Relaxed structures from a DFT study of H2 adsorbed on Mo(110) precovered with 8.0 H per nm²

They can include metastable forms and reference structures, such as a clean host or a free molecule. Learned potentials proposed many of the starting structures, and made any amorphous part.

A slab (H11Mo64), relaxed in rev-vdW-DF2 with the first 32 atoms held:
75
Lattice="10.9074 0 0 -3.6358 10.2836 0 0 0 22.5" pbc="T T F"
Mo 0 0 6
Mo 2.727 0 6
Mo 5.454 0 6
Mo 8.181 0 6
Mo -0.909 2.571 6
Mo 1.818 2.571 6
Mo 4.545 2.571 6
Mo 7.272 2.571 6
Mo -1.818 5.142 6
Mo 0.909 5.142 6
Mo 3.636 5.142 6
Mo 6.363 5.142 6
Mo -2.727 7.713 6
Mo 0 7.713 6
Mo 2.727 7.713 6
Mo 5.454 7.713 6
Mo 0.909 1.285 8.226
Mo 3.636 1.285 8.226
Mo 6.363 1.285 8.226
Mo 9.089 1.285 8.226
Mo 0 3.856 8.226
Mo 2.727 3.856 8.226
Mo 5.454 3.856 8.226
Mo 8.181 3.856 8.226
Mo -0.909 6.427 8.226
Mo 1.818 6.427 8.226
Mo 4.545 6.427 8.226
Mo 7.272 6.427 8.226
Mo -1.818 8.998 8.226
Mo 0.909 8.998 8.226
Mo 3.636 8.998 8.226
Mo 6.363 8.998 8.226
Mo 8.181 0.005 10.458
Mo -0.908 2.565 10.465
Mo 1.827 2.566 10.465
Mo 4.56 2.559 10.457
Mo 7.282 2.576 10.45
Mo -1.816 5.14 10.471
Mo 0.919 5.136 10.453
Mo 3.642 5.137 10.466
Mo 6.371 5.142 10.457
Mo -2.724 7.706 10.462
Mo 0.008 7.712 10.466
Mo 2.735 7.71 10.457
Mo 5.456 7.708 10.461
Mo -3.635 10.281 10.467
Mo -0.901 10.275 10.457
Mo 1.815 10.273 10.456
Mo 0.936 1.28 12.637
Mo 9.113 1.279 12.643
Mo 0.079 3.82 12.647
Mo 2.731 3.843 12.616
Mo 5.487 3.835 12.643
Mo 8.196 3.845 12.627
Mo -0.889 6.417 12.645
Mo 4.544 6.429 12.605
Mo -1.755 8.95 12.642
Mo 0.909 8.984 12.611
Mo 3.67 8.961 12.622
Mo 6.34 9.003 12.64
Mo 3.673 1.252 12.66
Mo 6.392 1.271 12.655
Mo 1.859 6.378 12.658
Mo 7.296 6.42 12.669
H 2.236 0.353 13.734
H 10.372 0.371 13.743
H 4.01 2.941 13.736
H 9.5 2.93 13.718
H 5.837 5.515 13.72
H 8.569 5.515 13.749
H 2.22 8.059 13.717
H 7.65 8.085 13.727
H 0.407 5.514 13.758
H 6.888 1.005 14.475
H 6.111 1.389 14.53

A slab (H11Mo64), relaxed in rev-vdW-DF2 with the first 32 atoms held:
75
Lattice="10.9074 0 0 -3.6358 10.2836 0 0 0 22.5" pbc="T T F"
Mo 0 0 6
Mo 2.727 0 6
Mo 5.454 0 6
Mo 8.181 0 6
Mo -0.909 2.571 6
Mo 1.818 2.571 6
Mo 4.545 2.571 6
Mo 7.272 2.571 6
Mo -1.818 5.142 6
Mo 0.909 5.142 6
Mo 3.636 5.142 6
Mo 6.363 5.142 6
Mo -2.727 7.713 6
Mo 0 7.713 6
Mo 2.727 7.713 6
Mo 5.454 7.713 6
Mo 0.909 1.285 8.226
Mo 3.636 1.285 8.226
Mo 6.363 1.285 8.226
Mo 9.089 1.285 8.226
Mo 0 3.856 8.226
Mo 2.727 3.856 8.226
Mo 5.454 3.856 8.226
Mo 8.181 3.856 8.226
Mo -0.909 6.427 8.226
Mo 1.818 6.427 8.226
Mo 4.545 6.427 8.226
Mo 7.272 6.427 8.226
Mo -1.818 8.998 8.226
Mo 0.909 8.998 8.226
Mo 3.636 8.998 8.226
Mo 6.363 8.998 8.226
Mo 2.73 0.002 10.452
Mo 8.188 -0.001 10.457
Mo -0.904 2.564 10.465
Mo 1.823 2.564 10.465
Mo 4.554 2.561 10.459
Mo 7.281 2.579 10.45
Mo -1.813 5.143 10.468
Mo 0.914 5.14 10.456
Mo 3.637 5.138 10.471
Mo 6.366 5.144 10.453
Mo -2.723 7.707 10.457
Mo 0 7.712 10.47
Mo 2.732 7.708 10.463
Mo 5.461 7.702 10.456
Mo -3.632 10.282 10.471
Mo 1.815 10.276 10.451
Mo 0.935 1.274 12.646
Mo 0.036 3.845 12.646
Mo 2.731 3.83 12.632
Mo 5.521 3.82 12.64
Mo 8.181 3.848 12.606
Mo -0.916 6.43 12.635
Mo 4.575 6.425 12.638
Mo -1.767 8.973 12.644
Mo 0.925 8.996 12.606
Mo 3.657 8.973 12.62
Mo 6.325 8.999 12.627
Mo 3.669 1.259 12.658
Mo 6.396 1.253 12.663
Mo 9.109 1.28 12.652
Mo 1.834 6.396 12.67
Mo 7.291 6.412 12.65
H 2.231 0.353 13.745
H 10.373 0.354 13.741
H 4.019 2.934 13.735
H 9.479 2.938 13.719
H 3.13 5.502 13.735
H 5.87 5.503 13.74
H 2.215 8.078 13.719
H 0.374 5.519 13.752
H -2.209 7.349 13.758
H 6.839 1.015 14.494
H 6.029 1.337 14.521

A slab (H11Mo64), relaxed in rev-vdW-DF2 with the first 32 atoms held:
75
Lattice="10.9074 0 0 -3.6358 10.2836 0 0 0 22.5" pbc="T T F"
Mo 0 0 6
Mo 2.727 0 6
Mo 5.454 0 6
Mo 8.181 0 6
Mo -0.909 2.571 6
Mo 1.818 2.571 6
Mo 4.545 2.571 6
Mo 7.272 2.571 6
Mo -1.818 5.142 6
Mo 0.909 5.142 6
Mo 3.636 5.142 6
Mo 6.363 5.142 6
Mo -2.727 7.713 6
Mo 0 7.713 6
Mo 2.727 7.713 6
Mo 5.454 7.713 6
Mo 0.909 1.285 8.226
Mo 3.636 1.285 8.226
Mo 6.363 1.285 8.226
Mo 9.089 1.285 8.226
Mo 0 3.856 8.226
Mo 2.727 3.856 8.226
Mo 5.454 3.856 8.226
Mo 8.181 3.856 8.226
Mo -0.909 6.427 8.226
Mo 1.818 6.427 8.226
Mo 4.545 6.427 8.226
Mo 7.272 6.427 8.226
Mo -1.818 8.998 8.226
Mo 0.909 8.998 8.226
Mo 3.636 8.998 8.226
Mo 6.363 8.998 8.226
Mo 7.279 2.581 10.45
Mo 1.816 10.276 10.448
Mo 8.182 0.003 10.453
Mo -0.907 2.57 10.468
Mo 1.826 2.563 10.463
Mo 4.555 2.557 10.459
Mo -1.813 5.134 10.462
Mo 0.915 5.138 10.45
Mo 3.638 5.135 10.472
Mo 6.373 5.138 10.454
Mo -2.721 7.707 10.459
Mo 0 7.715 10.47
Mo 2.73 7.713 10.463
Mo 5.462 7.709 10.455
Mo -3.635 10.28 10.474
Mo -0.907 10.279 10.463
Mo 0.934 1.289 12.631
Mo 9.101 1.272 12.649
Mo 2.71 3.847 12.641
Mo 5.52 3.813 12.637
Mo 0.029 3.854 12.632
Mo 8.195 3.855 12.612
Mo -0.869 6.385 12.627
Mo 1.849 6.393 12.639
Mo 4.575 6.423 12.631
Mo 7.306 6.407 12.641
Mo 0.94 8.978 12.635
Mo 3.669 8.97 12.62
Mo 6.337 8.993 12.643
Mo 6.391 1.246 12.664
Mo 3.67 1.269 12.651
Mo -1.772 8.957 12.668
H 2.221 0.36 13.724
H 10.376 0.357 13.727
H 4.016 2.945 13.727
H 9.492 2.931 13.714
H 3.125 5.502 13.734
H 5.879 5.496 13.722
H -0.494 8.048 13.745
H 2.24 8.07 13.721
H 7.646 8.072 13.727
H 6.839 1.07 14.508
H 5.999 1.277 14.527

A slab (H11Mo64), relaxed in rev-vdW-DF2 with the first 32 atoms held:
75
Lattice="10.9074 0 0 -3.6358 10.2836 0 0 0 22.5" pbc="T T F"
Mo 0 0 6
Mo 2.727 0 6
Mo 5.454 0 6
Mo 8.181 0 6
Mo -0.909 2.571 6
Mo 1.818 2.571 6
Mo 4.545 2.571 6
Mo 7.272 2.571 6
Mo -1.818 5.142 6
Mo 0.909 5.142 6
Mo 3.636 5.142 6
Mo 6.363 5.142 6
Mo -2.727 7.713 6
Mo 0 7.713 6
Mo 2.727 7.713 6
Mo 5.454 7.713 6
Mo 0.909 1.285 8.226
Mo 3.636 1.285 8.226
Mo 6.363 1.285 8.226
Mo 9.089 1.285 8.226
Mo 0 3.856 8.226
Mo 2.727 3.856 8.226
Mo 5.454 3.856 8.226
Mo 8.181 3.856 8.226
Mo -0.909 6.427 8.226
Mo 1.818 6.427 8.226
Mo 4.545 6.427 8.226
Mo 7.272 6.427 8.226
Mo -1.818 8.998 8.226
Mo 0.909 8.998 8.226
Mo 3.636 8.998 8.226
Mo 6.363 8.998 8.226
Mo 7.284 2.577 10.445
Mo 0.002 0.002 10.457
Mo 8.189 0.006 10.46
Mo 1.821 2.571 10.473
Mo 4.558 2.566 10.459
Mo 9.998 2.568 10.474
Mo -1.816 5.141 10.471
Mo 0.913 5.137 10.461
Mo 3.637 5.136 10.456
Mo 6.368 5.148 10.458
Mo 0.007 7.71 10.458
Mo 2.74 7.704 10.461
Mo 5.455 7.706 10.456
Mo 8.18 7.708 10.461
Mo -0.906 10.277 10.456
Mo 1.817 10.273 10.453
Mo 9.09 1.283 12.646
Mo 2.758 3.847 12.635
Mo 5.473 3.824 12.613
Mo 8.162 3.863 12.632
Mo 1.854 6.395 12.649
Mo 4.561 6.405 12.625
Mo 7.283 6.433 12.615
Mo -1.749 8.967 12.619
Mo 0.916 8.989 12.607
Mo 3.64 8.98 12.62
Mo 6.368 9 12.642
Mo 0.937 1.238 12.661
Mo 3.691 1.234 12.661
Mo 6.396 1.263 12.663
Mo 0.053 3.845 12.662
Mo -0.923 6.453 12.653
H 1.323 2.919 13.73
H 4.027 2.944 13.746
H 9.469 2.951 13.712
H 0.385 5.544 13.742
H 8.553 5.533 13.735
H 5.992 7.338 13.737
H 2.213 8.078 13.727
H 2.238 0.342 13.751
H 10.351 0.366 13.761
H 6.847 1.014 14.497
H 6.07 1.393 14.533

A slab (H11Mo64), relaxed in rev-vdW-DF2 with the first 32 atoms held:
75
Lattice="10.9074 0 0 -3.6358 10.2836 0 0 0 22.5" pbc="T T F"
Mo 0 0 6
Mo 2.727 0 6
Mo 5.454 0 6
Mo 8.181 0 6
Mo -0.909 2.571 6
Mo 1.818 2.571 6
Mo 4.545 2.571 6
Mo 7.272 2.571 6
Mo -1.818 5.142 6
Mo 0.909 5.142 6
Mo 3.636 5.142 6
Mo 6.363 5.142 6
Mo -2.727 7.713 6
Mo 0 7.713 6
Mo 2.727 7.713 6
Mo 5.454 7.713 6
Mo 0.909 1.285 8.226
Mo 3.636 1.285 8.226
Mo 6.363 1.285 8.226
Mo 9.089 1.285 8.226
Mo 0 3.856 8.226
Mo 2.727 3.856 8.226
Mo 5.454 3.856 8.226
Mo 8.181 3.856 8.226
Mo -0.909 6.427 8.226
Mo 1.818 6.427 8.226
Mo 4.545 6.427 8.226
Mo 7.272 6.427 8.226
Mo -1.818 8.998 8.226
Mo 0.909 8.998 8.226
Mo 3.636 8.998 8.226
Mo 6.363 8.998 8.226
Mo -0.906 2.568 10.465
Mo 1.827 2.564 10.452
Mo 4.548 2.569 10.471
Mo 7.279 2.567 10.453
Mo -1.811 5.136 10.455
Mo 0.913 5.139 10.466
Mo 3.645 5.136 10.452
Mo 6.367 5.136 10.466
Mo -2.723 7.71 10.471
Mo 0.008 7.708 10.456
Mo 2.731 7.711 10.465
Mo 5.46 7.71 10.457
Mo -3.631 10.278 10.457
Mo -0.902 10.281 10.466
Mo 1.824 10.279 10.453
Mo 4.547 10.282 10.467
Mo 0.951 1.258 12.646
Mo 3.625 1.283 12.616
Mo 6.41 1.252 12.645
Mo 9.086 1.287 12.616
Mo 0.004 3.853 12.619
Mo 5.452 3.867 12.617
Mo -0.834 6.374 12.648
Mo 1.823 6.425 12.619
Mo 4.585 6.396 12.646
Mo 7.284 6.406 12.636
Mo -1.794 8.994 12.636
Mo 3.633 9.001 12.616
Mo 2.777 3.821 12.654
Mo 8.23 3.825 12.651
Mo 0.955 8.962 12.651
Mo 6.388 8.981 12.666
H 4.943 0.361 13.717
H 10.385 0.371 13.722
H 1.313 2.932 13.727
H 6.762 2.932 13.717
H 3.128 5.497 13.727
H 8.591 5.483 13.729
H -0.489 8.07 13.729
H 4.93 8.082 13.722
H 7.662 8.079 13.741
H -0.933 6.936 16.292
H -1.044 6.439 16.844

A slab (H11Mo64), relaxed in rev-vdW-DF2 with the first 32 atoms held:
75
Lattice="10.9074 0 0 -3.6358 10.2836 0 0 0 22.5" pbc="T T F"
Mo 0 0 6
Mo 2.727 0 6
Mo 5.454 0 6
Mo 8.181 0 6
Mo -0.909 2.571 6
Mo 1.818 2.571 6
Mo 4.545 2.571 6
Mo 7.272 2.571 6
Mo -1.818 5.142 6
Mo 0.909 5.142 6
Mo 3.636 5.142 6
Mo 6.363 5.142 6
Mo -2.727 7.713 6
Mo 0 7.713 6
Mo 2.727 7.713 6
Mo 5.454 7.713 6
Mo 0.909 1.285 8.226
Mo 3.636 1.285 8.226
Mo 6.363 1.285 8.226
Mo 9.089 1.285 8.226
Mo 0 3.856 8.226
Mo 2.727 3.856 8.226
Mo 5.454 3.856 8.226
Mo 8.181 3.856 8.226
Mo -0.909 6.427 8.226
Mo 1.818 6.427 8.226
Mo 4.545 6.427 8.226
Mo 7.272 6.427 8.226
Mo -1.818 8.998 8.226
Mo 0.909 8.998 8.226
Mo 3.636 8.998 8.226
Mo 6.363 8.998 8.226
Mo 8.182 0.002 10.452
Mo -0.908 2.566 10.461
Mo 1.827 2.57 10.461
Mo 4.558 2.561 10.453
Mo 7.274 2.564 10.466
Mo -1.818 5.14 10.467
Mo 0.918 5.136 10.451
Mo 3.639 5.139 10.466
Mo 6.369 5.143 10.457
Mo -2.724 7.707 10.459
Mo 0.007 7.713 10.462
Mo 2.734 7.711 10.454
Mo 5.457 7.708 10.461
Mo -3.633 10.28 10.467
Mo -0.903 10.276 10.455
Mo 1.822 10.28 10.468
Mo 0.936 1.28 12.641
Mo 3.679 1.251 12.647
Mo 6.395 1.276 12.629
Mo 9.106 1.281 12.629
Mo 0.079 3.823 12.642
Mo 2.728 3.843 12.616
Mo 5.488 3.829 12.635
Mo 8.196 3.839 12.631
Mo -0.89 6.416 12.64
Mo 4.538 6.433 12.607
Mo -1.755 8.949 12.639
Mo 0.912 8.986 12.615
Mo 3.663 8.974 12.613
Mo 6.338 9.002 12.637
Mo 1.854 6.383 12.655
Mo 7.297 6.419 12.665
H 2.244 0.358 13.73
H 10.375 0.381 13.733
H 4.034 2.924 13.728
H 9.506 2.926 13.714
H 5.835 5.512 13.708
H 8.561 5.508 13.75
H 2.227 8.057 13.711
H 7.649 8.087 13.722
H 0.403 5.513 13.756
H 6.834 1.392 15.558
H 6.089 1.445 15.674
